Relaxed structures from a DFT study of interstitial H in Si (Fd-3m)

They can include metastable forms, forms that only their symmetry keeps from distorting, and reference structures, such as a clean host or a free molecule. Many lattices were held, and may come from another functional. Learned potentials proposed many of the starting structures, and made any amorphous part.

A supercell with the defect (1 H and 216 Si atoms, charge -1), relaxed in r2SCAN:
217
Lattice="16.3327 0 0 0 0 16.3327 0 -16.3327 0" pbc="T T T"
Si 0.684 -15.654 0.682
Si 6.142 -15.688 0.716
Si 11.558 -15.656 0.685
Si 3.406 -12.929 0.679
Si 8.843 -12.941 0.685
Si 14.287 -12.933 0.681
Si 0.68 -10.209 0.681
Si 6.125 -10.208 0.68
Si 11.566 -10.212 0.681
Si 3.398 -7.486 0.681
Si 8.845 -7.482 0.682
Si 14.29 -7.487 0.681
Si 0.681 -4.769 0.681
Si 6.127 -4.771 0.655
Si 11.57 -4.76 0.679
Si 3.395 -2.039 0.655
Si 8.812 -2.025 0.716
Si 14.291 -2.042 0.68
Si 4.77 -14.292 2.032
Si 15.653 -14.291 2.041
Si 2.043 -11.569 2.041
Si 7.486 -11.571 2.042
Si 12.924 -11.575 2.043
Si 15.647 -8.852 2.042
Si 4.765 -8.845 2.039
Si 10.208 -8.846 2.041
Si 2.039 -6.127 2.047
Si 7.486 -6.118 2.042
Si 12.93 -6.124 2.041
Si 4.734 -3.432 1.976
Si 10.207 -3.397 2.032
Si 15.654 -3.402 2.039
Si 2.048 -0.681 2.042
Si 12.928 -0.681 2.042
Si 10.19 -14.309 2.054
Si 7.388 -0.779 2.14
Si 8.812 -15.688 3.386
Si 14.291 -15.652 3.403
Si 3.395 -15.626 3.4
Si 0.674 -12.925 3.404
Si 6.124 -12.934 3.403
Si 11.56 -12.939 3.401
Si 3.403 -10.206 3.402
Si 8.847 -10.209 3.403
Si 14.286 -10.213 3.402
Si 0.676 -7.491 3.398
Si 6.125 -7.486 3.403
Si 11.574 -7.492 3.404
Si 3.408 -4.758 3.392
Si 8.873 -4.771 3.4
Si 14.293 -4.763 3.402
Si 0.68 -2.041 3.402
Si 11.565 -2.042 3.403
Si 5.925 -2.241 3.602
H 4.952 -3.212 4.576
Si 2.032 -14.283 4.763
Si 7.496 -14.292 4.758
Si 12.932 -14.288 4.763
Si 4.765 -11.569 4.763
Si 10.211 -11.568 4.763
Si 15.65 -11.564 4.763
Si 2.044 -8.842 4.762
Si 7.489 -8.845 4.763
Si 12.935 -8.849 4.763
Si 4.772 -6.113 4.755
Si 10.216 -6.135 4.763
Si 15.657 -6.123 4.762
Si 2.053 -3.394 4.755
Si 7.551 -3.433 4.794
Si 12.93 -3.402 4.763
Si 10.207 -0.671 4.758
Si 15.654 -0.678 4.763
Si 4.734 -0.615 4.793
Si 0.681 -15.653 6.13
Si 11.57 -15.651 6.121
Si 6.128 -15.626 6.132
Si 3.402 -12.93 6.125
Si 8.849 -12.929 6.121
Si 14.292 -12.928 6.125
Si 0.683 -10.205 6.123
Si 6.125 -10.206 6.124
Si 11.571 -10.208 6.125
Si 3.412 -7.479 6.116
Si 8.847 -7.486 6.13
Si 14.294 -7.483 6.123
Si 0.687 -4.755 6.116
Si 6.135 -4.758 6.119
Si 11.569 -4.764 6.125
Si 3.409 -2.031 6.119
Si 8.873 -2.039 6.132
Si 14.293 -2.041 6.124
Si 4.764 -14.283 7.496
Si 10.209 -14.29 7.484
Si 15.652 -14.291 7.485
Si 2.043 -11.567 7.485
Si 7.486 -11.569 7.485
Si 12.931 -11.568 7.486
Si 4.766 -8.842 7.484
Si 10.209 -8.848 7.485
Si 15.656 -8.843 7.484
Si 2.049 -6.117 7.478
Si 7.481 -6.127 7.489
Si 12.932 -6.124 7.485
Si 4.772 -3.394 7.475
Si 10.216 -3.402 7.496
Si 15.657 -3.401 7.484
Si 2.039 -0.686 7.488
Si 7.486 -0.681 7.479
Si 12.93 -0.68 7.485
Si 3.398 -15.653 8.847
Si 8.845 -15.654 8.843
Si 14.29 -15.652 8.848
Si 0.681 -12.93 8.847
Si 11.569 -12.931 8.848
Si 3.404 -10.205 8.845
Si 8.847 -10.209 8.848
Si 14.293 -10.206 8.846
Si 0.686 -7.48 8.841
Si 11.569 -7.486 8.847
Si 3.412 -4.755 8.84
Si 8.847 -4.769 8.847
Si 14.294 -4.762 8.845
Si 6.125 -2.042 8.848
Si 6.123 -12.925 8.853
Si 6.13 -7.491 8.852
Si 0.676 -2.037 8.852
Si 11.574 -2.043 8.853
Si 2.043 -14.291 10.208
Si 7.487 -14.291 10.207
Si 12.929 -14.292 10.209
Si 4.764 -11.564 10.21
Si 10.207 -11.571 10.209
Si 15.653 -11.568 10.207
Si 7.485 -8.852 10.213
Si 2.043 -8.843 10.204
Si 12.931 -8.846 10.207
Si 4.766 -6.123 10.203
Si 10.209 -6.124 10.209
Si 15.656 -6.123 10.204
Si 2.044 -3.401 10.203
Si 7.489 -3.402 10.206
Si 12.935 -3.402 10.21
Si 4.765 -0.678 10.206
Si 10.208 -0.68 10.208
Si 15.647 -0.681 10.213
Si 0.68 -15.652 11.57
Si 6.125 -15.652 11.57
Si 11.566 -15.653 11.573
Si 3.402 -12.928 11.569
Si 8.846 -12.933 11.573
Si 14.291 -12.931 11.57
Si 0.682 -10.206 11.567
Si 6.126 -10.213 11.574
Si 11.569 -10.209 11.57
Si 3.404 -7.483 11.566
Si 8.847 -7.487 11.57
Si 14.293 -7.485 11.567
Si 0.683 -4.762 11.566
Si 6.125 -4.763 11.567
Si 11.571 -4.764 11.569
Si 3.403 -2.041 11.567
Si 8.847 -2.042 11.57
Si 14.286 -2.041 11.574
Si 4.765 -14.288 12.928
Si 10.204 -14.295 12.936
Si 15.651 -14.292 12.932
Si 2.042 -11.568 12.929
Si 7.484 -11.575 12.936
Si 12.929 -11.57 12.931
Si 4.764 -8.849 12.925
Si 10.207 -8.848 12.932
Si 15.653 -8.846 12.929
Si 2.042 -6.124 12.928
Si 7.486 -6.124 12.93
Si 12.931 -6.125 12.929
Si 4.765 -3.401 12.93
Si 10.212 -3.402 12.929
Si 15.65 -3.402 12.925
Si 2.043 -0.68 12.93
Si 7.486 -0.681 12.932
Si 12.924 -0.682 12.936
Si 3.406 -15.65 14.29
Si 8.843 -15.657 14.302
Si 14.287 -15.653 14.294
Si 0.68 -12.931 14.292
Si 6.127 -12.939 14.3
Si 11.567 -12.933 14.294
Si 3.402 -10.208 14.289
Si 8.846 -10.212 14.294
Si 14.291 -10.209 14.292
Si 0.681 -7.486 14.291
Si 6.123 -7.492 14.286
Si 11.568 -7.487 14.292
Si 3.402 -4.764 14.291
Si 8.849 -4.76 14.29
Si 14.292 -4.764 14.289
Si 0.674 -2.043 14.286
Si 6.124 -2.042 14.295
Si 11.56 -2.04 14.3
Si 4.765 -11.567 15.649
Si 4.764 -6.135 15.644
Si 2.032 -3.402 15.644
Si 12.932 -3.402 15.649
Si 2.044 -14.29 15.651
Si 7.474 -14.309 15.67
Si 12.924 -14.295 15.656
Si 10.204 -11.575 15.656
Si 15.651 -11.571 15.653
Si 2.043 -8.848 15.652
Si 7.487 -8.846 15.652
Si 12.929 -8.848 15.653
Si 10.209 -6.123 15.651
Si 15.652 -6.124 15.652
Si 7.496 -3.397 15.653
Si 4.77 -0.671 15.653
Si 10.19 -0.692 15.67
Si 15.653 -0.68 15.652
